Relaxed surfaces of GaB6 (C2/m)

Miller indices refer to the conventional cell with roughly a = 8.4 Å, b = 4.9 Å, c = 30.6 Å, beta = 97.3°. A slab's termination, or an adsorbate's site, needn't be the most stable one. Unless it was free, the lattice is the bulk crystal's, which may come from another functional.

A (201) slab (180 B and 30 Ga atoms), relaxed in r2SCAN with the first 76 atoms held:
210
Lattice="4.89 0 0 -2.445 31.5981 0 0 0 26.6717" pbc="T T F"
B 2.445 8.617 10.972
B 0 11.234 10.966
B 2.445 6.827 11.133
B 0 24.772 11.488
B 0 22.981 11.648
Ga 2.445 29.44 11.6
B 2.445 20.364 11.655
B 0 15.964 11.828
B 2.445 18.583 11.818
B 2.445 11.564 12
B 0 14.183 11.99
Ga 2.445 2.008 12.107
B -1.435 23.944 12.11
B 1.435 23.944 12.11
B 0 7.161 12.182
B 2.445 9.783 12.163
B 0 5.365 12.319
B -1.005 19.547 12.281
B 1.005 19.547 12.281
Ga 2.445 26.861 12.348
B 1.44 15.147 12.453
B 3.45 15.147 12.453
B 1.005 10.747 12.626
B 3.885 10.747 12.626
B 1.438 6.332 12.796
B 3.452 6.332 12.796
Ga 0 31.062 12.811
B -0.877 25.471 12.893
B 0.877 25.471 12.893
Ga 0 28.209 12.913
B -1.576 21.05 13.066
B 1.576 21.05 13.066
B -0.867 22.558 13.086
B 0.867 22.558 13.086
B -0.87 16.649 13.238
B 0.87 16.649 13.238
B 1.575 18.159 13.261
B 3.315 18.159 13.261
B 1.575 12.249 13.411
B 3.315 12.249 13.411
B -0.87 13.758 13.433
B 0.87 13.758 13.433
B 0.867 7.85 13.586
B 4.023 7.85 13.586
B 1.576 9.358 13.605
B 3.314 9.358 13.605
Ga 0 2.199 13.759
B 0.877 4.937 13.779
B 4.013 4.937 13.779
B -1.438 24.076 13.876
B 1.438 24.076 13.876
Ga 2.445 30.944 13.861
B -1.005 19.661 14.046
B 1.005 19.661 14.046
B 1.44 15.261 14.218
B 3.45 15.261 14.218
Ga 2.445 3.547 14.324
B 1.005 10.86 14.391
B 3.885 10.86 14.391
B 0 25.042 14.353
B 2.445 20.625 14.508
B 0 23.247 14.49
B 1.435 6.463 14.562
B 3.455 6.463 14.562
Ga 2.445 28.4 14.564
B 0 16.225 14.681
B 2.445 18.844 14.672
B 0 14.444 14.844
B 2.445 11.824 14.854
B 0 7.426 15.023
B 2.445 10.043 15.017
Ga 2.445 0.967 15.072
B 0 5.636 15.184
B 2.445 23.581 15.539
B 0 19.174 15.706
B 2.445 21.791 15.699
Ga 2.445 4.495 7.446
B 2.445 26.068 7.581
Ga 0 3.325 7.698
B 0 21.558 7.728
B 2.445 24.481 7.667
B 0 19.983 7.844
B 2.445 17.136 7.92
B 2.445 15.559 8.023
B 0 12.708 8.092
B -0.903 25.227 8.056
B 0.903 25.227 8.056
B 0 11.132 8.168
B -1.528 20.776 8.201
B 1.528 20.776 8.201
B 2.445 6.451 8.276
B 2.445 8.104 8.352
B -0.919 16.356 8.38
B 0.919 16.356 8.38
B 1.526 11.929 8.547
B 3.364 11.929 8.547
Ga 0 0.966 8.695
B 0.887 7.428 8.761
B 4.003 7.428 8.761
B -1.556 26.711 8.886
B 1.556 26.711 8.886
Ga 2.445 29.903 8.94
B -0.888 22.286 9
B 0.888 22.286 9
B -1.575 23.804 8.976
B 1.575 23.804 8.976
Ga 0 28.118 9.053
B 1.558 17.865 9.188
B 3.332 17.865 9.188
B -0.875 19.378 9.175
B 0.875 19.378 9.175
B -0.888 13.44 9.356
B 0.888 13.44 9.356
B 1.57 14.955 9.352
B 3.32 14.955 9.352
Ga 2.445 0.683 9.49
B 1.557 8.987 9.511
B 3.333 8.987 9.511
B 0.874 10.519 9.502
B 4.015 10.519 9.502
B 1.562 6.102 9.78
B 3.328 6.102 9.78
B -0.997 25.28 9.849
B 0.997 25.28 9.849
Ga 2.445 3.348 9.859
B -1.444 20.878 9.996
B 1.444 20.878 9.996
B -1.004 16.457 10.175
B 1.004 16.457 10.175
Ga 0 4.665 10.317
B 1.44 12.028 10.342
B 3.45 12.028 10.342
B 2.445 26.257 10.324
B 0 21.835 10.439
B 2.445 24.468 10.421
B 1.008 7.633 10.545
B 3.882 7.633 10.545
B 2.445 17.416 10.625
B 0 20.064 10.603
Ga 0 29.998 10.578
B 0 12.999 10.797
B 2.445 15.643 10.782
Ga 0 2.11 11.047
Ga 0 28.297 15.624
B 2.445 14.765 15.89
B 0 17.409 15.875
B 2.445 12.992 16.047
Ga 0 0.409 16.093
B 0 10.343 16.069
B -1.008 22.774 16.127
B 1.008 22.774 16.127
B 0 8.573 16.232
B 2.445 4.151 16.348
B 2.445 5.94 16.25
B 1.44 18.379 16.33
B 3.45 18.379 16.33
Ga 0 25.743 16.354
B -1.004 13.95 16.497
B 1.004 13.95 16.497
B 1.444 9.53 16.676
B 3.446 9.53 16.676
B 0.997 5.128 16.823
B 3.893 5.128 16.823
Ga 2.445 27.059 16.813
B -1.562 24.306 16.892
B 1.562 24.306 16.892
B -0.874 19.889 17.17
B 0.874 19.889 17.17
B -1.557 21.42 17.161
B 1.557 21.42 17.161
Ga 2.445 29.724 17.181
B 1.57 15.453 17.319
B 3.32 15.453 17.319
B -0.888 16.968 17.315
B 0.888 16.968 17.315
B 0.875 11.029 17.497
B 4.015 11.029 17.497
B 1.558 12.543 17.484
B 3.332 12.543 17.484
Ga 0 2.29 17.618
Ga 2.445 0.505 17.732
B 1.575 6.604 17.696
B 3.315 6.604 17.696
B 0.888 8.121 17.672
B 4.002 8.121 17.672
B 1.556 3.697 17.786
B 3.334 3.697 17.786
B -0.887 22.979 17.91
B 0.887 22.979 17.91
Ga 0 29.442 17.976
B 1.526 18.479 18.125
B 3.364 18.479 18.125
B -0.919 14.052 18.292
B 0.919 14.052 18.292
B 2.445 22.304 18.319
B 2.445 23.956 18.396
B 1.528 9.631 18.471
B 3.362 9.631 18.471
B 0 19.276 18.504
B 0.903 5.18 18.615
B 3.987 5.18 18.615
B 2.445 14.849 18.649
B 0 17.7 18.58
B 0 10.424 18.828
B 2.445 13.271 18.752
B 0 8.849 18.944
B 2.445 5.927 19.005
Ga 0 27.083 18.973
B 2.445 4.34 19.09
Ga 2.445 25.912 19.225

A (11-4) slab (180 B and 30 Ga atoms), relaxed in r2SCAN with the first 88 atoms held:
210
Lattice="4.8791 0 0 -0.7797 33.6392 0 0 0 27.5334" pbc="T T F"
B 2.083 27.484 11.339
B 1.083 30.987 11.411
B 3.089 30.994 11.41
B 0.631 11.821 11.512
B 3.504 11.815 11.513
B -0.368 17.108 11.458
B 2.082 25.7 11.465
B 4.511 15.324 11.585
B -0.359 23.111 11.875
B 3.523 26.607 11.95
B 2.069 12.736 11.989
B -0.36 21.328 12.002
B 0.644 26.607 11.952
Ga 3.239 7.101 12.107
B 2.067 10.939 12.14
Ga 4.75 4.848 12.22
B 0.527 32.528 12.152
B 3.65 32.53 12.155
Ga 1.419 2.603 12.304
B 2.078 18.739 12.411
B 0.513 29.623 12.433
B 3.661 29.623 12.434
Ga 2.883 0.341 12.451
B 2.077 16.955 12.538
B 1.081 22.235 12.486
B 3.082 22.235 12.489
B 1.217 28.136 12.696
B 2.954 28.136 12.694
Ga 0.976 8.4 12.936
B 4.514 14.369 12.951
B 0.64 17.862 13.026
B 3.518 17.862 13.023
B 1.215 25.251 12.969
B 2.953 25.251 12.968
B 4.514 12.57 13.084
B 0.512 23.764 13.231
B 3.654 23.764 13.233
B 1.084 31.149 13.173
B 3.097 31.151 13.173
B 0.511 20.879 13.504
B 3.652 20.879 13.506
B 1.068 13.492 13.564
B 3.081 13.493 13.564
B 0.647 26.781 13.714
B 3.525 26.78 13.711
B -0.349 32.072 13.653
Ga 3.969 2.603 13.801
B 1.212 19.391 13.769
B 2.95 19.391 13.768
B -0.35 30.273 13.786
B 1.211 16.506 14.042
B 2.947 16.507 14.041
B 1.083 22.408 14.248
B 2.088 27.687 14.199
Ga 2.061 10.662 14.286
B 0.504 15.019 14.303
B 3.652 15.019 14.304
B 3.084 22.408 14.251
B 2.087 25.904 14.325
Ga 3.526 8.4 14.433
Ga 0.195 6.156 14.517
B 2.878 0.065 14.597
Ga 1.706 3.902 14.63
B 0.515 12.112 14.582
B 3.638 12.114 14.585
B -0.354 23.315 14.735
B 2.096 31.906 14.748
B 0.642 18.036 14.787
B 3.521 18.035 14.784
B -0.355 21.531 14.862
B -0.346 29.318 15.152
B 0.661 32.828 15.224
B 3.534 32.821 15.224
B 1.076 13.649 15.327
B 3.082 13.655 15.326
B 2.083 18.942 15.272
B -0.347 27.534 15.279
B 2.082 17.158 15.398
B 2.091 24.945 15.688
B 4.519 14.57 15.803
B 2.091 23.161 15.815
B 1.094 28.441 15.763
B 3.095 28.441 15.766
Ga 0.81 8.935 15.92
B 2.001 0.725 15.969
B 3.757 0.723 15.966
Ga 2.321 6.682 16.033
B 4.517 12.772 15.953
B 2.103 30.052 7.132
B 2.099 28.46 7.252
B -0.352 25.526 7.629
B 0.568 29.272 7.602
B 3.634 29.275 7.609
B -0.354 23.954 7.787
B 1.171 24.796 8.115
B 3.001 24.797 8.114
B 2.08 21.126 8.179
B 2.078 19.552 8.328
B 1.233 30.796 8.378
B 2.979 30.805 8.38
B 1.209 27.857 8.597
B 2.98 27.86 8.597
B -0.366 16.736 8.719
B 0.554 20.397 8.66
B 3.604 20.397 8.66
Ga -0.317 32.12 8.717
B 0.525 26.346 8.839
B 3.654 26.345 8.84
B 4.512 15.163 8.853
B 2.064 12.296 9.249
B 1.159 16.01 9.199
B 2.986 16.011 9.199
B 0.53 23.434 9.156
B 3.637 23.434 9.155
B 2.063 10.711 9.371
B 1.207 21.935 9.395
B 2.954 21.936 9.395
B 0.668 29.382 9.392
B 3.528 29.382 9.397
B 0.523 11.621 9.737
B 3.605 11.622 9.736
B 1.192 19.04 9.699
B 2.963 19.04 9.699
B 0.508 17.546 9.935
B 3.641 17.545 9.935
B 1.084 24.982 9.903
B 3.087 24.983 9.902
B 2.098 30.288 9.871
B 2.093 28.477 9.972
Ga 1.132 0.548 10.161
B 0.517 14.654 10.231
B 3.626 14.653 10.23
Ga 0.978 6.725 10.397
B 1.2 13.155 10.447
B 2.938 13.156 10.45
B 0.639 20.584 10.448
B 3.519 20.583 10.448
B -0.353 25.882 10.37
B -0.356 24.098 10.507
Ga 4.5 8.804 10.767
B 1.174 10.28 10.779
B 2.955 10.271 10.756
B -0.353 31.867 10.827
Ga 3.951 2.361 10.919
B 2.08 21.484 10.917
B -0.352 30.075 10.941
Ga 2.354 4.715 11.041
B 1.072 16.198 10.988
B 3.072 16.199 10.988
B 2.078 19.707 11.047
Ga 0.454 2.19 15.975
Ga 3.749 4.514 16.193
B -0.351 20.536 16.233
B 0.652 24.06 16.287
B 3.53 24.06 16.287
B 1.227 31.49 16.29
B 2.965 31.488 16.292
B -0.351 18.75 16.382
B 0.54 29.99 16.51
B 3.65 29.989 16.511
Ga 3.627 10.4 16.682
B 2.091 14.384 16.823
B 2.09 16.185 16.75
B 1.087 19.65 16.845
B 3.091 19.649 16.845
B 0.526 27.097 16.809
B 3.66 27.097 16.81
B 1.206 25.603 17.041
B 2.977 25.603 17.041
B 0.558 33.025 17.001
B 3.642 33.023 17.001
B 0.667 15.285 17.324
B 3.525 15.283 17.313
B 1.216 22.704 17.338
B 2.964 22.704 17.338
B 2.881 0.3 17.37
Ga 1.207 4.338 17.404
B 1.18 28.633 17.547
B 3.009 28.634 17.549
B 2.1 32.351 17.489
B 0.537 21.206 17.584
B 3.643 21.205 17.585
B 0.527 18.29 17.93
B 3.655 18.292 17.926
B -0.344 29.482 17.89
B -0.345 27.909 18.027
Ga 4.556 12.421 18.09
B 2.98 16.771 18.146
B 0.567 24.243 18.076
B 3.615 24.243 18.076
B 1.209 16.768 18.155
Ga 2.387 8.186 18.262
B 1.21 13.887 18.273
B 2.971 13.884 18.28
Ga 1.627 10.669 18.443
B 2.091 25.087 18.41
B 1.174 19.846 18.633
B 3.006 19.845 18.633
B 2.09 23.513 18.554
Ga 3.138 5.608 18.695
B -0.349 20.686 18.953
B 0.541 15.322 19.12
B 3.652 15.341 19.102
B -0.35 19.12 19.141
Ga 0.692 6.242 19.29
Ga -0.137 8.681 19.345
B 2.1 16.045 19.427
B 2.116 14.403 19.717
Ga 2.632 12.411 20.328
Ga -0.05 11.025 20.434

A (11-4) slab (300 B and 50 Ga atoms), relaxed in r2SCAN with the first 89 atoms held:
350
Lattice="4.8791 0 0 -0.7797 33.6392 0 0 0 35.1607" pbc="T T F"
B -0.346 29.318 15.152
B 0.661 32.828 15.224
B 3.534 32.821 15.224
B 1.076 13.649 15.327
B 3.082 13.655 15.326
B 2.083 18.942 15.272
B -0.347 27.534 15.279
B 2.082 17.158 15.398
B 2.091 24.945 15.688
B 4.519 14.57 15.803
B 2.091 23.161 15.815
B 1.094 28.441 15.763
B 3.095 28.441 15.766
Ga 0.81 8.935 15.92
B 2.001 0.725 15.969
B 3.757 0.723 15.966
Ga 2.321 6.682 16.033
B 4.517 12.772 15.953
Ga 3.869 4.437 16.118
B -0.351 20.573 16.225
B 1.232 31.457 16.248
B 2.963 31.457 16.247
Ga 0.455 2.175 16.264
B 0.653 24.069 16.303
B 3.531 24.068 16.3
B -0.351 18.789 16.352
B 0.525 29.97 16.508
B 3.668 29.97 16.509
Ga 3.426 10.234 16.75
B 2.086 16.203 16.764
B 1.089 19.696 16.837
B 3.09 19.696 16.839
B 0.524 27.085 16.781
B 3.666 27.085 16.783
B 2.085 14.404 16.898
B 1.225 25.597 17.046
B 2.963 25.597 17.045
B 0.669 32.985 16.987
B 3.534 32.983 16.987
B 1.224 22.713 17.319
B 2.961 22.713 17.318
B 0.652 15.327 17.377
B 3.518 15.325 17.378
B 2.881 0.267 17.466
B 1.096 28.614 17.525
B 3.097 28.614 17.528
Ga 1.54 4.437 17.614
B 0.521 21.225 17.581
B 3.662 21.225 17.583
B 2.101 32.107 17.6
B 0.519 18.34 17.855
B 3.661 18.34 17.856
B -0.341 29.521 18.013
Ga 4.511 12.496 18.1
B 1.223 16.853 18.117
B 2.955 16.853 18.116
B 0.656 24.242 18.064
B 3.534 24.241 18.061
B -0.342 27.738 18.139
Ga 1.097 10.234 18.246
Ga 2.645 7.989 18.331
B 0.449 1.898 18.411
Ga 4.156 5.736 18.444
B 1.209 13.948 18.398
B 2.966 13.946 18.396
B 2.096 25.149 18.549
B 0.447 0.101 18.561
B 1.092 19.869 18.598
B 3.093 19.869 18.601
B 2.095 23.365 18.676
B 1.885 1.016 19.038
B 3.891 1.022 19.038
B 2.104 31.152 18.966
B 0.653 15.489 19.14
B 3.526 15.482 19.14
B -0.346 20.776 19.085
B 2.104 29.368 19.092
B -0.346 18.992 19.212
B -0.337 26.779 19.502
B 2.091 16.404 19.616
B -0.338 24.995 19.629
B 0.666 30.275 19.58
B 3.544 30.275 19.577
Ga 3.261 10.769 19.734
B 1.329 2.557 19.779
B 4.451 2.558 19.782
Ga -0.108 8.515 19.847
B 2.088 14.606 19.767
Ga 1.441 6.271 19.931
B 2.09 30.13 7.184
B 2.092 28.527 7.278
B -0.349 25.556 7.612
B 0.555 29.338 7.632
B 3.626 29.335 7.63
B -0.348 23.985 7.773
B 1.174 24.824 8.096
B 3.008 24.824 8.096
B 2.091 21.113 8.159
B 2.091 19.541 8.318
B 1.201 30.861 8.427
B 2.974 30.857 8.423
B 0.569 20.383 8.64
B 3.612 20.383 8.64
B 1.205 27.904 8.606
B 2.978 27.902 8.608
B -0.347 16.679 8.702
Ga -0.345 32.252 8.738
B -0.345 15.107 8.849
B 0.527 26.379 8.825
B 3.655 26.378 8.825
B 0.54 23.445 9.135
B 3.642 23.445 9.135
B 1.177 15.955 9.185
B 3.009 15.953 9.183
B 2.099 12.158 9.294
Ga 0.237 0.949 9.369
B 1.215 21.935 9.37
B 2.966 21.935 9.37
B 0.657 29.428 9.418
B 3.524 29.427 9.417
B 2.101 10.578 9.499
B 1.203 19.012 9.684
B 2.979 19.012 9.684
B 0.558 11.498 9.816
B 3.643 11.495 9.816
B 0.527 17.504 9.913
B 3.656 17.504 9.912
B 1.089 25.003 9.882
B 3.093 25.003 9.882
B 2.09 30.338 9.903
B 2.091 28.522 9.979
Ga 2.854 1.968 10.246
B 0.544 14.583 10.223
B 3.646 14.582 10.22
B 0.652 20.572 10.425
B 3.529 20.572 10.426
B -0.349 25.902 10.352
B 1.227 13.073 10.458
B 2.97 13.069 10.458
B -0.349 24.117 10.484
Ga 1.015 6.541 10.667
B 1.213 10.198 10.906
B 3.003 10.182 10.9
B 2.09 21.474 10.892
B -0.35 31.934 10.854
B 1.093 16.148 10.972
B 3.091 16.147 10.969
B 2.09 19.695 11.028
B -0.351 30.128 10.968
Ga 4.544 8.723 11.176
Ga 2.293 4.299 11.285
B 2.09 27.525 11.329
B -0.349 17.051 11.434
B 2.09 25.729 11.438
B 1.077 31.032 11.456
B 3.094 31.029 11.451
B 0.658 11.768 11.588
B 3.547 11.766 11.587
B -0.348 15.274 11.566
B -0.35 23.129 11.846
Ga 0.701 1.857 11.877
B 0.654 26.629 11.929
B 3.527 26.629 11.929
B 2.101 12.676 11.997
B -0.35 21.332 11.974
Ga 3.316 6.685 12.128
B 2.108 10.901 12.224
B 0.514 32.551 12.23
B 3.637 32.556 12.214
Ga -0.094 4.488 12.349
Ga 2.867 0.36 12.413
B 2.087 18.727 12.393
B 2.087 16.935 12.522
B 1.086 22.236 12.457
B 3.092 22.237 12.457
B 0.514 29.646 12.458
B 3.662 29.647 12.458
B 1.222 28.155 12.696
B 2.959 28.154 12.695
B 4.526 14.341 12.948
B 1.222 25.265 12.949
B 2.959 25.266 12.949
B 0.647 17.845 13.002
B 3.525 17.844 13.004
B 4.528 12.539 13.101
Ga 1.239 8.142 13.219
B 0.52 23.772 13.21
B 3.659 23.772 13.209
B 1.077 31.16 13.215
B 3.091 31.156 13.212
B 0.517 20.88 13.486
B 3.66 20.88 13.487
B 1.075 13.469 13.564
B 3.09 13.47 13.558
B 0.651 26.788 13.699
B 3.531 26.788 13.699
B -0.358 32.074 13.7
B 1.217 19.386 13.751
B 2.956 19.387 13.753
B -0.353 30.286 13.809
Ga 3.809 2.354 13.865
B 1.218 16.499 14.038
B 2.952 16.5 14.038
B 1.09 22.411 14.227
B 3.089 22.411 14.226
B 2.091 27.692 14.194
Ga 2.076 10.654 14.337
B 0.51 15.01 14.298
B 3.656 15.008 14.295
B 2.091 25.906 14.315
Ga 3.662 8.313 14.366
Ga 1.685 3.78 14.47
Ga 0.208 5.996 14.519
B 2.879 0.079 14.605
B 0.519 12.105 14.606
B 3.65 12.107 14.608
B -0.35 23.318 14.716
B 0.645 18.031 14.772
B 3.524 18.031 14.774
B -0.35 21.532 14.848
B 2.096 31.906 14.751
Ga 2.911 3.998 20.037
B 2.099 22.404 20.046
B 1.103 25.899 20.128
B 3.103 25.899 20.131
B 0.536 33.298 20.068
B 3.683 33.297 20.069
B 2.097 20.619 20.167
B 1.24 31.807 20.325
B 2.975 31.807 20.323
Ga 0.827 11.882 20.553
B -0.351 18.019 20.557
B 1.236 28.921 20.608
B 2.976 28.921 20.606
B -0.356 16.221 20.68
B 0.66 21.525 20.663
B 3.539 21.523 20.659
B 1.889 1.193 20.808
B 3.899 1.194 20.81
B 0.533 27.427 20.869
B 3.676 27.427 20.87
B 0.533 24.539 21.143
B 3.674 24.539 21.144
B 1.076 17.145 21.16
B 3.089 17.142 21.164
B 0.454 2.125 21.279
Ga 3.983 6.259 21.328
B 0.454 0.324 21.42
B 1.234 23.049 21.41
B 2.971 23.049 21.408
B 0.668 30.461 21.356
B 3.547 30.46 21.353
B 1.231 20.161 21.667
B 2.967 20.16 21.664
B 2.11 31.369 21.838
Ga 2.008 14.26 21.85
B 0.52 18.668 21.904
B 3.668 18.667 21.903
B 1.101 26.071 21.898
B 3.109 26.071 21.901
B 2.108 29.579 21.966
Ga 1.906 7.641 22.069
B 2.906 3.791 22.174
Ga 0.487 9.832 22.201
B 0.525 15.765 22.16
B 3.643 15.757 22.186
Ga 3.091 11.722 22.261
B 2.906 2.009 22.38
B 0.666 21.689 22.434
B 3.54 21.688 22.428
B -0.333 26.975 22.384
B -0.333 25.175 22.513
B 1.465 2.916 22.805
B 4.354 2.914 22.801
B -0.321 33.028 22.798
B 1.085 17.293 22.916
B 3.103 17.308 22.916
B 2.106 22.591 22.92
B -0.324 31.252 22.927
B 2.104 20.806 23.025
Ga 0.486 12.649 23.247
B 2.111 28.609 23.331
B -0.342 18.21 23.395
B 1.119 32.154 23.391
B 3.116 32.156 23.392
B 2.017 4.492 23.521
B 3.813 4.495 23.509
Ga 0.528 6.004 23.506
Ga 3.227 9.308 23.492
B -0.347 16.41 23.522
B 2.11 26.831 23.466
B 2.035 1.592 23.911
B 3.78 1.593 23.911
B -0.328 24.185 23.88
B 0.673 27.733 23.933
B 3.55 27.733 23.932
B -0.327 22.4 24.023
B 1.351 0.08 24.141
B 4.453 0.079 24.142
Ga 3.509 14.195 24.163
B 2.114 18.015 24.425
B 2.116 19.818 24.366
B 0.551 30.798 24.447
B 3.68 30.798 24.447
B 1.11 23.301 24.488
B 3.116 23.299 24.488
B 1.374 3.153 24.581
B 4.456 3.153 24.58
Ga 1.473 10.832 24.675
B 1.225 29.291 24.676
B 3.001 29.292 24.675
Ga 0.443 8.216 24.841
B 2.919 4.071 24.912
B 0.694 18.915 24.935
B 3.551 18.909 24.919
B 1.236 26.37 24.988
B 2.987 26.369 24.988
B 2.915 2.489 25.087
B 0.561 24.862 25.229
B 3.664 24.862 25.23
B 1.202 32.346 25.178
B 3.034 32.348 25.179
B -0.32 33.194 25.514
Ga 1.371 13.858 25.62
B 0.554 21.928 25.565
B 3.679 21.929 25.56
Ga -0.275 16.051 25.679
B 0.591 27.922 25.719
B 3.633 27.921 25.718
B -0.322 31.622 25.658
B 1.235 20.4 25.773
B 3.009 20.402 25.761
B 1.236 17.508 25.88
B 2.996 17.496 25.882
B 2.113 28.764 26.042
Ga 3.074 9.142 26.177
B 2.112 27.192 26.198
B 1.197 23.489 26.274
B 3.031 23.487 26.274
B -0.326 24.325 26.593
B 0.572 18.941 26.729
B 3.68 18.957 26.706
B -0.325 22.759 26.777
Ga 2.611 11.751 26.93
B 2.131 19.663 27.035
Ga 0.669 9.71 27.153
B 2.158 18.028 27.323
Ga 0.16 12.287 27.622
Ga 0.245 14.799 27.959
Ga 2.674 16.023 27.967

A (20-1) slab (180 B and 30 Ga atoms), relaxed in r2SCAN with the first 79 atoms held:
210
Lattice="4.89 0 0 -2.445 30.3197 0 0 0 26.6012" pbc="T T F"
B 0 8.149 10.989
B 1.575 16.494 11.026
B 3.315 16.494 11.026
B -1.44 19.612 11
B 1.44 19.612 11
Ga 0 2.773 11.168
B 0 11.263 11.192
B 0 20.665 11.188
Ga 2.445 4.223 11.352
B 0 23.789 11.391
B 0 6.466 11.622
Ga 2.445 26.032 11.662
B 0 9.59 11.825
B 0 18.992 11.821
Ga 0 27.482 11.845
Ga 0 0.051 12.028
B 1.44 10.643 12.013
B 3.45 10.643 12.013
B 1.575 13.761 11.987
B 3.315 13.761 11.987
B 0 22.107 12.024
B -1.435 23.158 12.211
B 1.435 23.158 12.211
B -1.005 15.418 12.342
B 1.005 15.418 12.342
B -0.87 12.3 12.368
B 0.87 12.3 12.368
B 2.445 7.069 12.543
B 2.445 16.471 12.53
B -0.877 24.838 12.558
B 0.877 24.838 12.558
B 2.445 19.586 12.73
Ga 2.445 1.937 12.762
B 2.445 5.375 13.156
B 2.445 14.798 13.163
B 0.869 9.566 13.328
B 4.021 9.566 13.328
B 1.007 6.434 13.357
B 3.883 6.434 13.357
B 2.445 17.914 13.363
Ga 2.445 28.108 13.386
B -0.867 22.083 13.522
B 0.867 22.083 13.522
B -1.005 18.967 13.551
B 1.005 18.967 13.551
B 1.578 8.107 13.712
B 3.312 8.107 13.712
B 1.44 11.224 13.684
B 3.45 11.224 13.684
Ga 0 2.083 13.849
B 0 12.276 13.872
B -1.576 20.624 13.907
B 1.576 20.624 13.907
B -1.438 23.757 13.878
B 1.438 23.757 13.878
B 0 15.393 14.072
B 0 24.815 14.079
B 0 10.604 14.505
Ga 0 28.253 14.473
B 1.568 5.352 14.677
B 3.322 5.352 14.677
B 0 13.72 14.704
B 0 23.122 14.691
B 1.44 14.772 14.893
B 3.45 14.772 14.893
B 1.575 17.89 14.867
B 3.315 17.89 14.867
B 1.01 7.032 15.023
B 3.88 7.032 15.023
B 2.445 8.084 15.211
B -0.87 16.43 15.248
B 0.87 16.43 15.248
B -1.005 19.547 15.222
B 1.005 19.547 15.222
Ga 2.445 30.139 15.206
Ga 2.445 2.708 15.39
B 2.445 11.198 15.413
B 2.445 20.6 15.409
B 2.445 23.724 15.612
B 2.445 11.165 7.119
B 2.445 23.699 7.342
B 2.445 9.557 7.514
B 0 15.074 7.572
Ga 2.445 28.517 7.645
Ga 0 0.979 7.682
B -0.871 13.776 7.714
B 0.871 13.776 7.714
B 0.883 10.627 7.763
B 4.007 10.627 7.763
B 2.445 22.071 7.754
B 1.55 12.298 8.045
B 3.34 12.298 8.045
B 1.594 15.422 7.979
B 3.296 15.422 7.979
B -0.896 23.127 7.996
B 0.896 23.127 7.996
Ga 2.445 0.112 8.074
Ga 0 26.18 8.112
B 0 16.545 8.181
B 0 7.033 8.327
B -1.561 24.794 8.294
B 1.561 24.794 8.294
Ga 0 3.386 8.354
B 2.445 8.147 8.401
B 0 19.653 8.477
B 2.445 20.589 8.546
B 0 5.427 8.879
B 0 18.01 8.97
Ga 2.445 2.533 9.126
B 1.521 6.508 9.122
B 3.369 6.508 9.122
B 1.572 9.636 9.089
B 3.318 9.636 9.089
B -1.5 19.079 9.277
B 1.5 19.079 9.277
B -1.579 22.141 9.311
B 1.579 22.141 9.311
Ga 0 28.276 9.323
B 0.876 8.1 9.447
B 4.014 8.1 9.447
B 0.985 11.278 9.451
B 3.905 11.278 9.451
B 2.445 12.341 9.603
B -0.875 20.649 9.658
B 0.875 20.649 9.658
B -0.997 23.783 9.677
B 0.997 23.783 9.677
B 2.445 15.408 9.822
B 2.445 24.852 9.849
B 2.445 10.678 10.276
Ga 2.445 28.387 10.413
B 0.872 5.423 10.482
B 4.018 5.423 10.482
B 2.445 13.779 10.471
B 2.445 23.165 10.491
B -0.871 17.948 10.59
B 0.871 17.948 10.59
Ga 2.445 0.312 10.75
B -0.904 14.811 10.675
B 0.904 14.811 10.675
B 1.435 7.088 10.841
B 3.455 7.088 10.841
Ga 0 4.168 15.409
B 2.445 6.401 15.848
Ga 0 26.012 15.81
B 2.445 9.512 16.058
B 2.445 18.932 16.055
B 1.01 10.581 16.235
B 3.88 10.581 16.235
B -0.867 13.719 16.223
B 0.867 13.719 16.223
B 2.445 22.034 16.273
Ga 0 30.153 16.298
B -1.012 23.108 16.411
B 1.012 23.108 16.411
B 1.57 12.249 16.62
B 3.32 12.249 16.62
B 1.546 15.39 16.556
B 3.344 15.39 16.556
B 0 6.992 16.711
B -1.565 24.803 16.693
B 1.565 24.803 16.693
B 0 16.425 16.761
B 0 19.553 16.935
B 0 5.304 17.336
B 0 14.789 17.404
Ga 0 2.776 17.535
B 1.452 6.376 17.528
B 3.438 6.376 17.528
Ga 0 27.909 17.479
B 1.547 9.494 17.574
B 3.343 9.494 17.574
B 0 17.877 17.593
B -1.455 18.943 17.745
B 1.455 18.943 17.745
B -1.547 22.09 17.802
B 1.547 22.09 17.802
Ga 2.445 1.802 17.859
B -0.884 11.181 17.911
B 0.884 11.181 17.911
B 0.844 8.005 17.959
B 4.046 8.005 17.959
Ga 2.445 29.746 17.981
B -0.889 23.813 18.053
B 0.889 23.813 18.053
B 2.445 12.262 18.195
B -0.845 20.594 18.186
B 0.845 20.594 18.186
B 2.445 24.879 18.234
Ga 2.445 26.967 18.269
B 2.445 10.613 18.47
B 2.445 23.266 18.644
B 0.852 5.382 18.881
B 4.038 5.382 18.881
B 2.445 13.716 19.012
B -0.895 17.929 19.075
B 0.895 17.929 19.075
Ga 2.445 3.958 19.22
B 1.597 6.959 19.247
B 3.293 6.959 19.247
B -0.874 14.838 19.182
B 0.874 14.838 19.182
B 0 7.42 19.422
B 1.609 19.534 19.441
B 3.281 19.534 19.441
B 1.564 16.494 19.507
B 3.325 16.494 19.507
B 0 19.941 19.633
B 2.445 15.174 19.655
Ga 0 3.747 20.415
